Relaxed point defects in ZrSi2 (Cmcm)

Each is one defect in a periodic cell, named by the atoms that it adds and removes. Nearby atoms may have rearranged, and its site needn't be the most stable one. Unless it was free, the lattice is the bulk crystal's, which may come from another functional.

One Zr vacancy (Si36Zr17), relaxed in PBEsol:
53
Lattice="-5.5103 7.2846 -3.6562 5.5103 7.2846 -3.6562 -1.8368 -7.2846 -7.3125" pbc="T T T"
Si -3.669 3.642 -11.876
Si -0.005 3.643 -11.875
Zr -1.836 5.771 -11.873
Si -1.839 3.645 -10.061
Si 1.872 3.557 -10.053
Si -3.687 6.554 -10.094
Si 0.012 6.558 -10.086
Si -1.84 -0.832 -10.048
Si -5.54 -0.699 -10.047
Si 1.867 -0.698 -10.044
Zr -3.667 1.508 -10.047
Zr -0.008 1.507 -10.049
Si -5.545 3.562 -10.047
Zr -1.833 8.807 -10.02
Si -5.652 0.921 -8.309
Si 1.98 0.923 -8.308
Si 3.678 3.538 -8.277
Si -1.837 -3.738 -8.17
Zr -3.667 -1.557 -8.227
Zr -0.009 -1.557 -8.224
Si -1.837 0.743 -8.221
Si -3.669 3.647 -8.229
Si -0.01 3.644 -8.234
Zr 1.844 5.732 -8.232
Zr -1.844 5.773 -8.236
Si 0.011 8.059 -8.207
Zr 0.001 13.051 -8.22
Si -1.836 -0.822 -6.394
Zr -3.684 1.507 -6.41
Zr 0.007 1.51 -6.407
Si -5.513 3.648 -6.373
Si -1.842 3.637 -6.408
Si 1.844 3.642 -6.385
Si 0.005 6.466 -6.399
Si -3.674 6.556 -6.357
Si 3.67 6.551 -6.364
Zr -1.845 8.789 -6.385
Zr 1.85 8.785 -6.379
Si 0.004 10.922 -6.381
Zr 0 -1.541 -4.563
Si -1.844 0.772 -4.583
Si 1.832 0.763 -4.568
Si -3.675 3.638 -4.56
Si 0.002 3.654 -4.582
Zr -1.842 5.757 -4.562
Zr 1.839 5.763 -4.551
Si -0.002 8.034 -4.568
Si 3.671 3.652 -4.548
Si -3.814 8.2 -4.479
Si 3.813 8.2 -4.477
Zr -0.006 1.52 -2.767
Si -1.838 3.633 -2.749
Si 1.833 3.632 -2.745

One Si vacancy (Si35Zr18), relaxed in PBEsol:
53
Lattice="-5.5103 7.2846 -3.6562 5.5103 7.2846 -3.6562 -1.8368 -7.2846 -7.3125" pbc="T T T"
Si -3.678 3.647 -11.875
Si 0.007 3.645 -11.88
Zr -1.836 5.766 -11.876
Si -5.509 -0.792 -10.053
Si 1.858 3.669 -10.055
Si -3.715 6.517 -10.056
Si 0.041 6.518 -10.057
Zr -1.836 8.802 -10.052
Si 1.835 -0.795 -10.048
Si -1.837 -0.741 -10.049
Zr -3.651 1.515 -10.036
Zr -0.021 1.519 -10.032
Si -1.836 3.637 -10.047
Zr 0.008 -1.519 -8.25
Si -1.839 -3.622 -8.226
Zr -3.683 -1.516 -8.247
Si -5.511 0.794 -8.233
Si 1.839 0.793 -8.23
Si -3.668 3.651 -8.225
Si -0.006 3.652 -8.223
Si 3.675 3.669 -8.23
Zr -1.838 5.777 -8.236
Zr 1.829 5.768 -8.205
Si 0 8.073 -8.222
Zr -0.006 13.048 -8.228
Si -1.838 0.546 -8.069
Zr -1.837 -5.763 -6.4
Si -0.021 -3.615 -6.398
Zr -3.693 1.54 -6.397
Zr 0.02 1.539 -6.399
Si -5.509 3.641 -6.405
Si -1.835 3.64 -6.405
Si 1.835 3.64 -6.406
Si -3.676 6.49 -6.397
Si 0.003 6.489 -6.403
Si 3.674 6.538 -6.402
Zr -1.836 8.807 -6.394
Zr 1.859 8.801 -6.417
Si 0.005 10.922 -6.393
Si -1.835 0.548 -4.725
Zr 0.01 -1.516 -4.551
Si 1.837 0.789 -4.563
Si -3.662 3.644 -4.572
Si -0.011 3.64 -4.569
Si 3.673 3.646 -4.574
Zr -1.831 5.772 -4.564
Zr 1.837 5.76 -4.568
Si -3.675 8.079 -4.57
Si 0.011 8.08 -4.588
Si 3.664 8.079 -4.549
Zr -0.023 1.507 -2.759
Si -1.835 3.642 -2.746
Si 1.83 3.636 -2.737
